Relaxed crystal structures

HfTiZn (I4mm), relaxed in r2SCAN:
{"group": "I4mm", "cell": {"a": 3.145, "c": 10.804}, "sites": [["Zn", "2a", 0, 0, 0], ["Hf", "2a", 0, 0, 0.3269], ["Ti", "2a", 0, 0, 0.6483]]}

TiTaZn (I4mm), relaxed in r2SCAN:
{"group": "I4mm", "cell": {"a": 3.154, "c": 9.869}, "sites": [["Zn", "2a", 0, 0, 0], ["Ta", "2a", 0, 0, 0.3334], ["Ti", "2a", 0, 0, 0.6555]]}

Ta2Zn (I4/mmm), no spin, relaxed in r2SCAN:
{"group": "I4/mmm", "cell": {"a": 3.373, "c": 8.782}, "sites": [["Zn", "2a", 0, 0, 0], ["Ta", "4e", 0, 0, 0.3372]]}

HfMoZn (Imma), relaxed in r2SCAN:
{"group": "Imma", "cell": {"a": 5.121, "b": 5.115, "c": 7.801}, "sites": [["Hf", "4e", 0, 0.25, 0.6271], ["Mo", "4a", 0, 0, 0], ["Zn", "4c", 0.25, 0.25, 0.25]]}

MoTcZn (I4mm), relaxed in r2SCAN:
{"group": "I4mm", "cell": {"a": 3.173, "c": 8.685}, "sites": [["Zn", "2a", 0, 0, 0], ["Mo", "2a", 0, 0, 0.3226], ["Tc", "2a", 0, 0, 0.6729]]}

ReTcZn (I4mm), relaxed in r2SCAN:
{"group": "I4mm", "cell": {"a": 3.064, "c": 9.027}, "sites": [["Zn", "2a", 0, 0, 0], ["Re", "2a", 0, 0, 0.3257], ["Tc", "2a", 0, 0, 0.6734]]}

ReTcZn (P-3m1), no spin, relaxed in r2SCAN:
{"group": "P-3m1", "cell": {"a": 2.756, "c": 13.127}, "sites": [["Zn", "2d", "1/3", "2/3", 0.0829], ["Re", "2d", "1/3", "2/3", 0.4099], ["Tc", "2d", "1/3", "2/3", 0.7483]]}

MoTcZn (C2/m), no spin, relaxed in r2SCAN:
{"group": "C2/m", "cell": {"a": 4.451, "b": 3.056, "c": 13.059, "beta": 88.04}, "sites": [["Zn", "4i", 0.1661, 0, 0.0823], ["Tc", "4i", 0.7776, 0, 0.2487], ["Mo", "4i", 0.2598, 0, 0.413]]}

ReTcZn (P-3m1), relaxed in r2SCAN:
{"group": "P-3m1", "cell": {"a": 2.756, "c": 13.127}, "sites": [["Zn", "2d", "1/3", "2/3", 0.0829], ["Re", "2d", "1/3", "2/3", 0.4099], ["Tc", "2d", "1/3", "2/3", 0.7483]]}

TaCuZn (Imma), relaxed in PBE:
{"group": "Imma", "cell": {"a": 4.983, "b": 4.952, "c": 7.007}, "sites": [["Ta", "4e", 0, 0.25, 0.6241], ["Cu", "4a", 0, 0, 0], ["Zn", "4c", 0.25, 0.25, 0.25]]}

TaZnAl (Imma), relaxed in PBE:
{"group": "Imma", "cell": {"a": 4.991, "b": 5.143, "c": 7.13}, "sites": [["Ta", "4e", 0, 0.25, 0.6285], ["Al", "4a", 0, 0, 0], ["Zn", "4c", 0.25, 0.25, 0.25]]}

MoTcZn (P4/nmm), no spin, relaxed in r2SCAN:
{"group": "P4/nmm", "origin": 2, "cell": {"a": 3.186, "c": 8.613}, "sites": [["Mo", "2c", 0.25, 0.25, 0.0763], ["Tc", "2c", 0.25, 0.25, 0.4247], ["Zn", "2c", 0.25, 0.25, 0.7469]]}

MoRuZn (I4mm), relaxed in r2SCAN:
{"group": "I4mm", "cell": {"a": 3.049, "c": 9.197}, "sites": [["Zn", "2a", 0, 0, 0], ["Mo", "2a", 0, 0, 0.3205], ["Ru", "2a", 0, 0, 0.6672]]}

ZrTcZn (Cmcm), relaxed in PBE:
{"group": "Cmcm", "cell": {"a": 4.274, "b": 9.079, "c": 5.36}, "sites": [["Zr", "4c", 0, 0.2896, 0.25], ["Tc", "4c", 0, 0.5869, 0.25], ["Zn", "4a", 0, 0, 0]]}

TaIrZn (Cmcm), relaxed in PBEsol:
{"group": "Cmcm", "cell": {"a": 4.232, "b": 8.692, "c": 5.041}, "sites": [["Ta", "4c", 0, 0.2887, 0.25], ["Ir", "4c", 0, 0.6094, 0.25], ["Zn", "4a", 0, 0, 0]]}

MoTcZn (P4/mmm), no spin, relaxed in r2SCAN:
{"group": "P4/mmm", "cell": {"a": 3.18, "c": 8.638}, "sites": [["Zn", "1a", 0, 0, 0], ["Tc", "2h", 0.5, 0.5, 0.1755], ["Mo", "2g", 0, 0, 0.326], ["Zn", "1d", 0.5, 0.5, 0.5]]}

TiRhZn (P4/mmm), relaxed in PBE:
{"group": "P4/mmm", "cell": {"a": 3.148, "c": 8.936}, "sites": [["Zn", "1a", 0, 0, 0], ["Rh", "2h", 0.5, 0.5, 0.1708], ["Ti", "2g", 0, 0, 0.3227], ["Zn", "1d", 0.5, 0.5, 0.5]]}

MoRuZn (P4/mmm), relaxed in r2SCAN:
{"group": "P4/mmm", "cell": {"a": 3.014, "c": 9.439}, "sites": [["Zn", "1a", 0, 0, 0], ["Ru", "2h", 0.5, 0.5, 0.1656], ["Mo", "2g", 0, 0, 0.3177], ["Zn", "1d", 0.5, 0.5, 0.5]]}
